Relaxed structures from a DFT study of a free-standing (001) film of 2 cation layers cut from anatase (I41/amd) TiO2; bare

They can include metastable forms, forms that only their symmetry keeps from distorting, and reference structures, such as a clean host or a free molecule. Many lattices were held, and may come from another functional. Learned potentials proposed many of the starting structures, and made any amorphous part.

A film (4 O and 2 Ti atoms), relaxed in r2SCAN+rVV10:
6
Lattice="3.7747 0 0 0 3.7747 0 0 0 17.4" pbc="T T F"
O 0.017 1.693 6.98
Ti 0.017 0.07 7.572
O 1.905 3.535 7.928
O 0.017 0.211 9.473
Ti 1.905 3.676 9.829
O 1.904 2.053 10.42
